Relaxed point defects in CuAl2PS2 (I-4m2)

Each is one defect in a periodic cell, named by the atoms that it adds and removes. Nearby atoms may have rearranged, and its site needn't be the most stable one. Unless it was free, the lattice is the bulk crystal's, which may come from another functional.

Cu in place of one Al atom (Al17Cu10P9S18, charge -2), loosely relaxed in r2SCAN:
54
Lattice="11.3361 0 0 0 11.3361 0 5.668 5.668 8.0192" pbc="T T T"
Cu 0.032 0.032 0.011
Cu 3.816 0.027 0.014
Cu 7.575 0.023 0.001
S 3.752 1.895 1.333
S 7.545 1.889 1.331
S 11.322 1.9 1.328
S 3.753 5.667 1.315
S 7.559 5.662 1.313
S 11.322 5.673 1.316
S 3.753 9.441 1.33
S 7.549 9.441 1.324
S 11.32 9.448 1.328
Al 5.65 1.867 2.613
Al 1.877 5.666 2.636
Al 5.658 5.66 2.596
Al 9.438 5.664 2.636
Al 5.654 9.455 2.606
Al 9.429 9.507 2.659
Al 13.215 9.509 2.665
Al 9.43 13.159 2.656
Al 13.214 13.159 2.666
P 5.661 3.773 3.995
P 9.449 3.763 4.001
P 13.213 3.769 4.006
P 5.66 7.552 3.992
P 9.453 7.566 4
P 13.215 7.565 4.004
P 5.661 11.33 4.013
P 9.494 11.335 4.041
P 13.165 11.333 4.051
Al 7.604 11.321 5.335
Al 15.059 11.322 5.339
Al 7.562 7.551 5.373
Al 11.332 7.587 5.438
Al 15.099 7.553 5.382
Cu 11.33 11.342 5.358
Al 7.561 15.097 5.379
Al 11.328 15.059 5.439
Al 15.097 15.092 5.385
S 7.558 5.656 6.683
S 11.334 5.652 6.689
S 15.116 5.653 6.686
S 7.564 9.43 6.678
S 11.342 9.407 6.698
S 15.12 9.433 6.684
S 7.562 13.208 6.674
S 11.341 13.235 6.699
S 15.121 13.205 6.684
Cu 13.228 9.446 7.996
Cu 5.704 9.471 8.006
Cu 9.502 9.459 7.996
Cu 5.703 13.267 8.005
Cu 9.501 13.27 7.993
Cu 13.23 13.263 7.991

Cu in place of one Al atom (Al17Cu10P9S18, charge -1, atomic moments summing to 0.8 μB), loosely relaxed in r2SCAN:
54
Lattice="11.3361 0 0 0 11.3361 0 5.668 5.668 8.0192" pbc="T T T"
Cu 0.032 0.032 0.004
Cu 3.813 0.025 0.012
Cu 7.577 0.024 -0.001
S 3.763 1.885 1.34
S 7.558 1.882 1.335
S 11.327 1.901 1.316
S 3.751 5.664 1.313
S 7.546 5.66 1.304
S 11.318 5.671 1.307
S 3.761 9.448 1.333
S 11.326 9.447 1.314
S 7.557 9.452 1.331
Al 5.658 1.874 2.625
Al 1.872 5.666 2.63
Al 5.65 5.661 2.603
Al 9.439 5.665 2.626
Al 1.879 9.489 2.648
Al 5.658 9.451 2.615
Al 9.454 9.48 2.649
Al 1.88 13.181 2.651
Al 9.462 13.192 2.657
P 5.667 3.777 4
P 9.45 3.777 4.009
P 13.219 3.773 4.004
P 5.663 7.551 3.995
P 9.448 7.558 4.002
P 13.212 7.561 4.003
P 5.675 11.331 4.02
P 9.521 11.333 4.041
P 13.158 11.334 4.025
Al 15.059 11.324 5.346
Al 7.558 7.546 5.379
Al 15.099 7.543 5.376
Al 11.33 7.562 5.423
Al 7.612 11.323 5.367
Cu 11.352 11.331 5.397
Al 7.561 15.104 5.386
Al 11.338 15.08 5.427
Al 15.103 15.108 5.381
S 7.563 5.657 6.688
S 11.337 5.652 6.697
S 15.118 5.657 6.69
S 7.556 9.429 6.688
S 11.31 9.401 6.701
S 15.098 9.432 6.679
S 7.563 13.213 6.689
S 11.327 13.234 6.697
S 15.108 13.211 6.677
Cu 9.482 9.445 8.005
Cu 13.2 9.435 7.989
Cu 5.683 9.472 7.997
Cu 5.689 13.26 7.998
Cu 9.495 13.267 7.997
Cu 13.225 13.271 7.989

Al in place of one S atom (Al19Cu9P9S17, charge +1), loosely relaxed in r2SCAN:
54
Lattice="11.3361 0 0 0 11.3361 0 5.668 5.668 8.0192" pbc="T T T"
Cu 3.873 0.009 0.009
Cu 7.518 0.021 0.027
Cu 3.88 3.832 0.01
Cu 7.513 3.826 0.026
Cu 0.034 7.596 0.044
Cu 3.836 7.588 0.013
Cu 7.561 7.593 0.027
Al 11.31 1.845 1.106
S 3.962 1.898 1.268
S 7.392 1.901 1.297
S 3.785 5.677 1.335
S 7.53 5.68 1.345
S 3.784 9.449 1.333
S 7.526 9.453 1.344
S 11.316 5.648 1.354
S 11.317 9.468 1.377
Al 2.116 1.877 2.506
Al 9.243 1.882 2.563
Al 1.917 5.65 2.643
Al 9.397 5.646 2.661
Al 5.657 5.664 2.656
Al 1.926 9.455 2.651
Al 5.654 9.461 2.655
Al 9.387 9.466 2.665
Al 5.671 13.228 2.714
P 9.415 3.748 4.006
P 13.253 3.737 3.975
P 5.669 7.566 4.038
P 9.443 7.558 4.014
P 13.234 7.554 4.009
P 9.413 11.357 4.02
P 13.247 11.362 3.992
P 5.668 3.797 4.072
P 5.666 11.326 4.076
Al 11.336 15.068 5.341
Al 11.338 7.541 5.387
Al 15.11 7.548 5.392
Al 7.564 7.551 5.4
Al 7.568 11.347 5.432
Al 11.332 11.365 5.357
Al 15.1 11.357 5.424
Al 7.578 15.1 5.425
Al 15.095 15.087 5.415
S 11.35 5.622 6.64
S 11.35 9.459 6.636
S 7.622 5.677 6.736
S 15.056 5.677 6.747
S 7.622 9.424 6.736
S 15.059 9.421 6.746
S 7.569 13.223 6.748
S 11.345 13.219 6.69
S 15.104 13.222 6.749
Cu 5.68 9.719 7.793
Cu 5.679 16.684 7.782

Al in place of one S atom (Al19Cu9P9S17, charge +3), loosely relaxed in r2SCAN:
54
Lattice="11.3361 0 0 0 11.3361 0 5.668 5.668 8.0192" pbc="T T T"
Cu 3.88 0.041 0.045
Cu 7.518 0.022 0.028
Cu 3.859 3.825 0.021
Cu 7.529 3.816 0.026
Cu 0.04 7.628 0.002
Cu 3.815 7.599 0.016
Cu 7.574 7.592 0.017
Al 11.34 1.774 0.796
S 3.814 1.91 1.301
S 7.48 1.896 1.301
S 3.774 5.684 1.319
S 7.544 5.677 1.32
S 11.328 5.661 1.311
S 3.778 9.459 1.321
S 7.53 9.453 1.323
S 11.321 9.465 1.357
Al 1.912 5.679 2.613
Al 5.661 5.676 2.619
Al 9.413 5.676 2.612
Al 1.929 9.433 2.627
Al 5.656 9.45 2.629
Al 9.383 9.439 2.626
Al 5.653 13.231 2.685
Al 2.186 13.225 2.823
Al 9.112 13.229 2.817
P 5.67 3.803 4.035
P 9.456 3.804 4.02
P 13.221 3.811 4.034
P 5.669 7.563 4.01
P 9.456 7.559 3.995
P 13.226 7.556 4.003
P 5.669 11.328 4.038
P 9.452 11.312 4.031
P 13.222 11.3 4.045
Al 11.337 7.547 5.383
Al 15.114 7.548 5.355
Al 7.564 7.551 5.351
Al 11.33 11.343 5.441
Al 7.545 11.351 5.423
Al 15.136 11.358 5.432
Al 7.564 15.104 5.406
Al 11.332 15.086 5.424
Al 15.121 15.092 5.415
S 7.64 5.695 6.729
S 11.338 5.656 6.685
S 15.056 5.687 6.744
S 7.617 9.408 6.73
S 11.339 9.425 6.688
S 15.065 9.41 6.738
S 7.578 13.229 6.716
S 11.337 13.219 6.717
S 15.105 13.227 6.733
Cu 5.694 16.624 7.717
Cu 5.682 9.664 7.812

Al in place of one S atom (Al19Cu9P9S17, charge -1), loosely relaxed in r2SCAN:
54
Lattice="11.3361 0 0 0 11.3361 0 5.668 5.668 8.0192" pbc="T T T"
Cu 3.832 7.578 0.021
Cu 7.583 7.581 0.028
Cu 3.83 0.047 0.052
Cu 7.517 0.049 0.055
Cu 3.866 3.806 0.059
Cu 7.504 3.807 0.061
Cu 0.047 7.523 0.064
Al 11.394 1.864 0.966
S 3.778 9.444 1.345
S 7.527 9.446 1.349
S 11.311 9.472 1.286
S 3.89 1.904 1.355
S 7.482 1.903 1.351
S 11.317 5.577 1.353
S 3.773 5.673 1.37
S 7.536 5.673 1.373
Al 9.483 1.922 2.537
Al 1.92 1.98 2.559
Al 1.869 9.491 2.617
Al 9.435 9.466 2.636
Al 5.657 5.645 2.686
Al 9.422 5.626 2.69
Al 13.223 5.64 2.677
Al 5.654 9.444 2.667
Al 5.689 13.219 2.674
P 9.439 3.741 4.038
P 9.425 7.562 4.018
P 13.208 7.585 3.994
P 9.448 11.361 3.988
P 13.245 11.379 3.982
P 5.682 3.764 4.07
P 13.274 3.78 4.062
P 5.652 7.552 4.063
P 5.679 11.324 4.06
Al 11.344 11.353 5.347
Al 11.321 7.547 5.393
Al 15.081 7.521 5.417
Al 7.606 11.326 5.389
Al 15.088 11.344 5.387
Al 7.599 15.072 5.41
Al 11.342 15.1 5.376
Al 15.117 15.087 5.429
Al 7.542 7.507 5.45
S 7.632 5.594 6.686
S 14.994 5.621 6.677
S 11.322 5.654 6.685
S 7.642 9.439 6.705
S 15.001 9.45 6.693
S 11.332 9.458 6.659
S 7.576 13.182 6.732
S 11.352 13.213 6.701
S 15.124 13.193 6.739
Cu 5.654 9.737 7.667
Cu 5.645 5.565 7.756

Al in place of one S atom (Al19Cu9P9S17, charge -3), loosely relaxed in r2SCAN:
54
Lattice="11.3361 0 0 0 11.3361 0 5.668 5.668 8.0192" pbc="T T T"
Cu 3.791 3.768 0.034
Cu 7.533 3.753 0.04
Cu 3.803 7.581 0.002
Cu 7.601 7.581 0.019
Cu 0.064 7.735 0.022
Cu 3.823 11.343 0.045
Cu 7.523 11.34 0.051
Al 11.442 2.115 0.882
S 3.861 1.869 1.348
S 7.521 1.865 1.347
S 3.768 5.66 1.344
S 7.528 5.65 1.35
S 11.305 5.803 1.341
S 3.769 9.422 1.381
S 7.553 9.42 1.383
S 11.32 9.549 1.368
Al 9.624 1.855 2.453
Al 1.842 1.903 2.551
Al 13.198 5.648 2.642
Al 5.693 13.188 2.626
Al 5.65 5.628 2.673
Al 9.433 5.629 2.669
Al 5.667 9.417 2.684
Al 9.442 9.459 2.706
Al 13.206 9.501 2.682
P 5.693 3.73 4.036
P 9.466 3.703 3.964
P 13.252 3.77 4.013
P 13.198 7.555 4.023
P 5.694 11.315 4.029
P 9.459 11.382 4.02
P 5.641 7.517 4.066
P 9.386 7.534 4.065
P 13.292 11.385 4.067
Al 11.335 15.079 5.345
Al 11.304 7.531 5.407
Al 7.594 11.287 5.385
Al 11.352 11.339 5.358
Al 15.171 11.313 5.446
Al 7.642 15.06 5.358
Al 15.099 15.075 5.378
Al 7.489 7.483 5.529
Al 15.078 7.475 5.451
S 15.011 9.413 6.647
S 7.611 5.53 6.696
S 11.327 5.621 6.677
S 15.023 5.556 6.688
S 11.312 9.442 6.684
S 7.556 9.455 6.683
S 7.57 13.189 6.686
S 11.352 13.21 6.708
S 15.141 13.228 6.721
Cu 5.596 9.859 7.769
Cu 5.637 5.748 7.865

Al in place of one S atom (Al19Cu9P9S17, charge +2, atomic moments summing to 0.4 μB), loosely relaxed in r2SCAN:
54
Lattice="11.3361 0 0 0 11.3361 0 5.668 5.668 8.0192" pbc="T T T"
Cu 3.871 0.018 0.019
Cu 7.515 0.02 0.024
Cu 3.868 3.825 0.014
Cu 7.517 3.823 0.025
Cu 0.035 7.602 0.027
Cu 3.827 7.59 0.01
Cu 7.564 7.593 0.022
Al 11.323 1.829 0.993
S 3.89 1.898 1.284
S 7.439 1.898 1.299
S 3.779 5.678 1.323
S 7.535 5.68 1.333
S 11.322 5.652 1.336
S 3.782 9.451 1.324
S 7.528 9.453 1.333
S 11.318 9.469 1.362
Al 1.918 5.669 2.627
Al 5.656 5.67 2.635
Al 9.401 5.665 2.636
Al 1.929 9.44 2.633
Al 5.654 9.455 2.641
Al 9.385 9.451 2.645
Al 2.148 13.22 2.672
Al 5.665 13.232 2.695
Al 9.202 13.223 2.679
P 9.437 3.777 4.01
P 13.238 3.777 4.005
P 5.668 7.564 4.022
P 9.446 7.559 4.007
P 13.232 7.556 4.006
P 9.436 11.334 4.024
P 13.235 11.327 4.016
P 5.671 3.801 4.052
P 5.667 11.329 4.056
Al 7.56 7.55 5.378
Al 11.337 7.542 5.383
Al 15.115 7.548 5.375
Al 7.557 11.35 5.425
Al 11.333 11.351 5.399
Al 15.12 11.36 5.429
Al 7.571 15.096 5.415
Al 11.334 15.076 5.383
Al 15.112 15.089 5.417
S 11.344 5.638 6.66
S 7.628 5.681 6.727
S 15.055 5.683 6.747
S 7.617 9.417 6.731
S 11.344 9.44 6.66
S 15.06 9.415 6.744
S 7.572 13.223 6.734
S 11.342 13.217 6.7
S 15.104 13.225 6.743
Cu 5.679 9.693 7.803
Cu 5.684 16.684 7.764

Al in place of one S atom (Al19Cu9P9S17, charge -2, atomic moments summing to 0.4 μB), loosely relaxed in r2SCAN:
54
Lattice="11.3361 0 0 0 11.3361 0 5.668 5.668 8.0192" pbc="T T T"
Cu 7.513 3.801 0.047
Cu 3.829 7.569 0.018
Cu 7.589 7.571 0.024
Cu 0.057 7.651 0.011
Cu 3.824 3.797 0.055
Cu 3.828 11.35 0.053
Cu 7.515 11.342 0.051
Al 11.451 2 0.82
S 3.893 1.882 1.344
S 7.514 1.883 1.318
S 11.311 9.491 1.342
S 3.766 5.669 1.382
S 7.538 5.667 1.381
S 11.306 5.765 1.384
S 3.774 9.423 1.371
S 7.53 9.42 1.376
Al 9.595 1.868 2.407
Al 1.872 1.935 2.498
Al 5.714 1.866 2.636
Al 5.657 5.638 2.694
Al 9.428 5.642 2.715
Al 13.204 5.654 2.686
Al 5.654 9.42 2.693
Al 9.435 9.449 2.685
Al 13.201 9.49 2.657
P 5.694 3.737 4.049
P 9.472 3.684 3.961
P 13.269 3.75 4.014
P 13.204 7.579 4.041
P 5.694 11.324 4.046
P 9.463 11.382 3.977
P 13.258 11.394 4
P 5.642 7.53 4.093
P 9.355 7.556 4.088
Al 11.346 11.345 5.343
Al 11.343 15.087 5.341
Al 11.289 7.535 5.405
Al 7.622 11.321 5.375
Al 15.11 11.335 5.388
Al 7.649 15.037 5.355
Al 15.107 15.074 5.39
Al 15.086 7.515 5.472
Al 7.463 7.492 5.584
S 7.632 5.511 6.692
S 11.321 5.624 6.678
S 14.999 5.574 6.678
S 7.586 9.49 6.719
S 11.314 9.454 6.672
S 15.01 9.474 6.684
S 7.587 13.183 6.707
S 11.354 13.214 6.696
S 15.123 13.203 6.718
Cu 5.635 5.618 7.806
Cu 5.616 9.865 7.784

Al in place of one Cu atom (Al19Cu8P9S18, charge +2), loosely relaxed in r2SCAN:
54
Lattice="11.3361 0 0 0 11.3361 0 5.668 5.668 8.0192" pbc="T T T"
Cu 3.826 0.031 0.039
Cu 7.573 0.03 0.035
Cu 3.818 7.577 0
S 3.77 1.908 1.309
S 7.541 1.906 1.313
S 11.328 1.872 1.287
S 3.768 5.674 1.316
S 7.549 5.673 1.313
S 11.325 5.674 1.306
S 3.771 9.442 1.307
S 7.545 9.441 1.309
S 11.324 9.466 1.289
Al 5.657 1.876 2.617
Al 1.889 5.673 2.605
Al 5.661 5.667 2.6
Al 9.43 5.67 2.603
Al 5.66 9.453 2.613
Al 1.952 1.884 2.66
Al 9.368 1.881 2.657
Al 1.949 9.452 2.656
Al 9.368 9.456 2.658
P 5.669 3.778 3.992
P 9.457 3.789 4.007
P 13.217 3.793 4.008
P 5.667 7.557 3.993
P 9.455 7.552 4.005
P 13.221 7.554 4.009
P 5.663 11.332 4.006
P 9.444 11.338 4.022
P 13.22 11.335 4.02
Al 7.549 7.619 5.356
Al 11.337 7.56 5.408
Al 15.121 7.62 5.359
Al 7.542 11.327 5.397
Al 11.332 11.33 5.415
Al 15.118 11.33 5.398
Al 3.785 15.035 5.355
Al 7.549 15.039 5.356
Al 11.336 15.101 5.412
S 7.537 5.66 6.73
S 11.341 5.661 6.708
S 15.131 5.656 6.722
S 7.572 9.44 6.703
S 11.34 9.437 6.699
S 15.107 9.442 6.705
S 7.574 13.212 6.7
S 11.338 13.218 6.7
S 15.107 13.212 6.705
Al 16.999 5.667 8.017
Cu 5.694 9.498 7.977
Cu 9.487 9.491 8.016
Cu 13.243 9.487 8.014
Cu 5.698 13.238 7.976
Cu 13.243 13.244 8.016

Al in place of one Cu atom (Al19Cu8P9S18, charge +1, atomic moments summing to 0.2 μB), loosely relaxed in r2SCAN:
54
Lattice="11.3361 0 0 0 11.3361 0 5.668 5.668 8.0192" pbc="T T T"
Cu 3.827 0.038 0.036
Cu 7.582 0.031 0.031
Cu 3.825 7.576 0.003
S 3.767 1.913 1.31
S 7.535 1.913 1.302
S 11.324 1.868 1.28
S 3.764 5.676 1.326
S 7.545 5.68 1.316
S 11.321 5.679 1.303
S 3.769 9.448 1.297
S 7.537 9.449 1.314
S 11.328 9.467 1.301
Al 5.661 1.877 2.626
Al 1.875 5.672 2.62
Al 5.66 5.67 2.617
Al 9.434 5.669 2.613
Al 5.64 9.452 2.627
Al 1.946 1.886 2.666
Al 1.973 9.443 2.685
Al 9.371 9.457 2.658
Al 9.355 13.213 2.659
P 5.667 3.777 3.993
P 9.454 3.787 4.007
P 13.22 3.789 4.012
P 5.67 7.561 3.995
P 9.454 7.553 4.002
P 13.218 7.552 4.007
P 5.666 11.336 4.006
P 9.443 11.337 4.021
P 13.227 11.339 4.019
Al 3.772 7.643 5.328
Al 7.552 7.617 5.348
Al 11.338 7.545 5.394
Al 7.542 11.331 5.387
Al 11.336 11.329 5.398
Al 15.119 11.309 5.387
Al 3.787 15.041 5.356
Al 7.543 15.025 5.355
Al 11.336 15.103 5.402
S 7.534 5.659 6.733
S 11.344 5.655 6.711
S 15.134 5.662 6.712
S 7.579 9.437 6.704
S 11.342 9.433 6.689
S 15.114 9.438 6.717
S 7.579 13.204 6.71
S 11.345 13.214 6.698
S 15.115 13.206 6.699
Cu 5.703 9.497 7.979
Cu 9.492 9.495 8.017
Cu 13.242 9.496 8.011
Cu 5.697 13.249 7.98
Cu 13.251 13.252 8.016
Al 16.979 16.98 8.017

S in place of one P atom (Al50Cu25P24S51, charge +1), relaxed in r2SCAN:
150
Lattice="-9.4467 -9.4467 -8.0192 -9.4467 9.4467 -8.0192 9.4467 -9.4467 -8.0192" pbc="T T T"
Cu -9.443 -9.445 -24.03
Al -7.557 -7.556 -21.428
P -7.554 -9.448 -20.047
P -11.337 -5.664 -20.048
P -7.553 -5.663 -20.048
Al -5.667 -9.448 -18.661
Al -9.445 -5.668 -18.668
Al -5.667 -5.67 -18.661
S -1.863 -15.119 -17.378
S -5.674 -11.331 -17.351
S -1.888 -11.332 -17.36
S -9.445 -7.557 -17.365
S -5.663 -7.558 -17.357
S -1.886 -7.559 -17.361
S -13.215 -3.785 -17.35
S -9.443 -3.786 -17.357
S -5.671 -3.786 -17.351
S -1.885 -3.784 -17.359
Cu -11.334 -7.554 -16.065
Cu -7.557 -7.553 -16.065
Cu -3.764 -15.124 -16.048
Cu 0.005 -15.116 -16.011
Cu -7.566 -11.321 -16.029
Cu -3.779 -11.337 -16.038
Cu -3.772 -7.557 -16.039
Cu -15.109 -3.773 -16.038
Cu -11.323 -3.787 -16.029
Cu -7.559 -3.789 -16.029
Cu -3.777 -3.775 -16.039
Cu -7.551 -0.002 -16.038
S 0 -17.003 -14.711
S -3.774 -13.232 -14.726
S -0.001 -13.222 -14.719
S -7.562 -9.42 -14.699
S -3.775 -9.446 -14.717
S -0.002 -9.444 -14.716
S -11.337 -5.691 -14.7
S -7.561 -5.691 -14.698
S -3.774 -5.667 -14.718
S -0.001 -5.667 -14.715
S -15.122 -1.879 -14.726
S -11.339 -1.894 -14.716
S -7.556 -1.895 -14.716
S -3.773 -1.883 -14.725
S -0.001 -1.89 -14.718
Al -1.891 -13.224 -13.415
Al 1.887 -13.224 -13.415
Al -5.651 -9.458 -13.41
Al -1.887 -9.447 -13.407
Al 1.882 -9.447 -13.408
Al -5.65 -5.655 -13.41
Al -1.887 -5.666 -13.407
Al 1.883 -5.664 -13.407
Al -9.45 -5.611 -13.45
Al -13.235 -1.88 -13.421
Al -9.448 -1.888 -13.423
Al -5.662 -1.881 -13.42
Al -1.891 -1.888 -13.415
Al 1.888 -1.887 -13.415
Al -13.228 1.891 -13.42
Al -9.448 1.89 -13.418
Al -5.669 1.89 -13.42
Al -1.892 1.891 -13.409
P -5.658 -11.344 -12.029
P -1.886 -11.337 -12.024
P 1.888 -11.337 -12.024
S -9.444 -7.555 -12.028
P -5.675 -7.557 -12.038
P -1.893 -7.556 -12.023
P 1.892 -7.556 -12.025
P -13.234 -3.768 -12.028
P -9.446 -3.785 -12.019
P -5.659 -3.77 -12.029
P -1.885 -3.775 -12.025
P 1.887 -3.773 -12.025
P -13.227 0.003 -12.033
P -9.446 -0.003 -12.034
P -5.664 0.003 -12.032
P -1.89 -0.001 -12.029
P -13.227 3.778 -12.033
P -9.445 3.782 -12.032
P -5.663 3.777 -12.033
Al -11.337 0.003 -10.65
Al -7.555 0.003 -10.65
Al -3.77 -11.345 -10.637
Al 0.001 -11.339 -10.637
Al 3.772 -11.345 -10.637
Al -7.5 -7.56 -10.607
Al -3.778 -7.558 -10.634
Al 0 -7.559 -10.639
Al 3.777 -7.558 -10.635
Al -11.348 -3.762 -10.648
Al -7.545 -3.76 -10.647
Al -3.77 -3.772 -10.638
Al 0.001 -3.779 -10.637
Al 3.771 -3.773 -10.636
Al -3.777 -0.001 -10.643
Al 0.001 -0.002 -10.648
Al -11.337 3.772 -10.649
Al -7.554 3.772 -10.65
Al -3.777 3.778 -10.642
S -7.58 -9.447 -9.358
S 7.584 -9.446 -9.357
S -7.58 -5.671 -9.36
S -3.783 -9.449 -9.342
S 0.003 -9.448 -9.338
S 3.787 -9.449 -9.342
S -3.785 -5.666 -9.342
S 0.001 -5.669 -9.337
S 3.787 -5.667 -9.34
S -7.556 -1.884 -9.339
S -3.772 -1.884 -9.332
S -0.001 -1.883 -9.338
S -7.556 1.888 -9.342
S -3.779 1.889 -9.339
S -7.554 5.662 -9.339
Cu -5.677 -9.434 -8.029
Cu -1.888 -9.446 -8.019
Cu 5.682 -9.441 -8.029
Cu -5.678 -5.67 -8.028
Cu -1.891 -5.662 -8.019
Cu 1.893 -5.664 -8.019
Cu -9.446 -1.884 -8.018
Cu -5.664 -1.888 -8.018
Cu -1.884 -1.876 -8.008
Cu -9.444 1.892 -8.019
Cu -5.669 1.893 -8.021
Cu -9.442 5.667 -8.017
S -5.676 -7.554 -6.7
S -1.891 -7.555 -6.7
S 1.889 -7.556 -6.701
S 5.674 -7.558 -6.7
S -5.676 -3.782 -6.707
S -1.892 -3.771 -6.696
S 1.89 -3.77 -6.697
S -5.674 0.004 -6.698
S -1.889 0.026 -6.681
S -5.674 3.782 -6.698
Al -3.788 -3.785 -5.401
Al -0.001 -3.78 -5.403
Al 3.784 -3.786 -5.401
Al -0.003 -0.055 -5.43
Al -3.8 -0.011 -5.39
Al -3.801 3.792 -5.389
P -3.787 -1.897 -4.009
P 0.001 -1.882 -4.001
P -3.772 1.89 -4.018
Al -1.901 -1.91 -2.628
Al 1.903 -1.912 -2.629
Al -1.945 1.887 -2.589

One Cu vacancy (Al50Cu24P25S50, charge -1), relaxed in r2SCAN:
149
Lattice="-9.4467 -9.4467 -8.0192 -9.4467 9.4467 -8.0192 9.4467 -9.4467 -8.0192" pbc="T T T"
Al -11.294 -7.555 -21.45
Al -7.604 -7.555 -21.451
P -7.553 -9.445 -20.05
P -11.336 -5.668 -20.043
P -7.555 -5.669 -20.044
Al -5.67 -9.449 -18.664
Al -13.223 -5.665 -18.66
Al -9.446 -5.667 -18.662
Al -5.669 -5.665 -18.66
S -1.879 -15.126 -17.367
S -5.661 -11.339 -17.359
S -1.884 -11.34 -17.363
S -9.445 -7.558 -17.36
S -5.662 -7.557 -17.359
S -1.886 -7.556 -17.364
S -13.232 -3.774 -17.357
S -9.446 -3.776 -17.357
S -5.663 -3.774 -17.359
S -1.884 -3.772 -17.368
Cu 0.004 -15.151 -16.002
Cu -3.759 -15.128 -16.038
Cu -7.55 -11.333 -16.038
Cu -3.769 -11.337 -16.036
Cu -7.552 -7.552 -16.038
Cu -3.77 -7.551 -16.036
Cu -11.333 -7.55 -16.039
Cu -15.128 -3.759 -16.039
Cu -11.337 -3.768 -16.04
Cu -7.551 -3.77 -16.039
Cu -3.765 -3.764 -16.038
Cu 0.001 -3.741 -16.007
S -0.002 -17.042 -14.724
S -3.775 -13.232 -14.72
S -0.001 -13.225 -14.716
S -7.559 -9.445 -14.717
S -3.777 -9.446 -14.719
S -0.001 -9.445 -14.714
S -11.34 -5.661 -14.717
S -7.557 -5.662 -14.717
S -3.775 -5.663 -14.717
S -0.001 -5.668 -14.715
S -15.127 -1.878 -14.709
S -11.34 -1.884 -14.713
S -7.557 -1.886 -14.711
S -3.771 -1.883 -14.709
S -0.002 -1.853 -14.722
Al -5.665 -13.223 -13.417
Al -1.889 -13.229 -13.411
Al 1.884 -13.228 -13.411
Al -5.668 -9.446 -13.414
Al -1.892 -9.446 -13.414
Al 1.888 -9.444 -13.413
Al -9.449 -5.67 -13.413
Al -5.666 -5.669 -13.416
Al -1.888 -5.663 -13.411
Al 1.882 -5.662 -13.41
Al -13.241 -1.889 -13.416
Al -9.45 -1.888 -13.413
Al -5.657 -1.889 -13.415
Al -1.849 -1.889 -13.431
Al 1.844 -1.888 -13.431
Al -13.242 1.891 -13.416
Al -9.45 1.89 -13.417
Al -5.656 1.889 -13.415
P -5.668 -11.336 -12.034
P -1.888 -11.334 -12.029
P 1.89 -11.333 -12.029
P -9.445 -7.553 -12.028
P -5.669 -7.555 -12.032
P -1.887 -7.557 -12.029
P 1.891 -7.555 -12.028
P -13.226 -3.778 -12.029
P -9.446 -3.777 -12.028
P -5.665 -3.78 -12.028
P -1.891 -3.776 -12.025
P 1.894 -3.775 -12.025
P -13.225 0.001 -12.029
P -9.445 0.002 -12.029
P -5.671 0 -12.026
P -1.889 0.002 -12.029
P -13.227 3.782 -12.029
P -9.447 3.777 -12.031
P -5.666 3.782 -12.029
Al -7.556 -11.293 -10.626
Al -3.783 -11.335 -10.646
Al 0.001 -11.338 -10.643
Al 3.783 -11.334 -10.647
Al -7.556 -7.604 -10.626
Al -3.782 -7.563 -10.646
Al 0.002 -7.558 -10.644
Al 3.785 -7.564 -10.647
Al -11.337 -3.793 -10.641
Al -7.556 -3.795 -10.641
Al -3.776 -3.784 -10.641
Al 0.001 -3.782 -10.647
Al 3.779 -3.785 -10.642
Al -11.336 -0.002 -10.644
Al -7.558 -0.002 -10.64
Al -3.775 -0.001 -10.645
Al 0.002 -0.003 -10.649
Al -11.336 3.789 -10.642
Al -7.558 3.792 -10.642
S -7.595 -9.448 -9.334
S -3.777 -9.447 -9.341
S 0.003 -9.447 -9.343
S 3.779 -9.448 -9.342
S 7.595 -9.448 -9.335
S -7.567 -5.681 -9.346
S -3.783 -5.674 -9.338
S 0.004 -5.671 -9.341
S 3.787 -5.675 -9.34
S -7.557 -1.895 -9.341
S -3.78 -1.891 -9.339
S 0.004 -1.893 -9.34
S -7.558 1.893 -9.343
S -3.782 1.89 -9.338
S -7.568 5.677 -9.346
Cu -5.703 -9.442 -8.055
Cu -1.887 -9.442 -8.024
Cu 1.895 -9.443 -8.021
Cu 5.706 -9.446 -8.05
Cu -5.678 -5.678 -8.019
Cu -1.886 -5.667 -8.023
Cu 1.899 -5.669 -8.022
Cu -9.442 -1.887 -8.014
Cu -5.667 -1.886 -8.015
Cu -1.885 -1.885 -8.019
Cu -9.443 1.895 -8.017
Cu -5.669 1.9 -8.016
S -5.681 -7.566 -6.692
S -1.895 -7.558 -6.697
S 1.893 -7.558 -6.694
S 5.676 -7.568 -6.692
S -5.674 -3.782 -6.7
S -1.891 -3.781 -6.699
S 1.89 -3.782 -6.699
S -5.671 0.004 -6.697
S -1.894 0.003 -6.699
S -5.676 3.788 -6.697
Al -3.785 -3.776 -5.397
Al -0.002 -3.775 -5.393
Al -3.782 0.002 -5.39
Al -0.004 0.002 -5.389
Al -3.786 3.78 -5.396
P -3.776 -1.891 -4.012
P 0.002 -1.889 -4.009
P -3.775 1.895 -4.012
Al -1.889 -1.848 -2.606
Al -1.888 1.844 -2.607
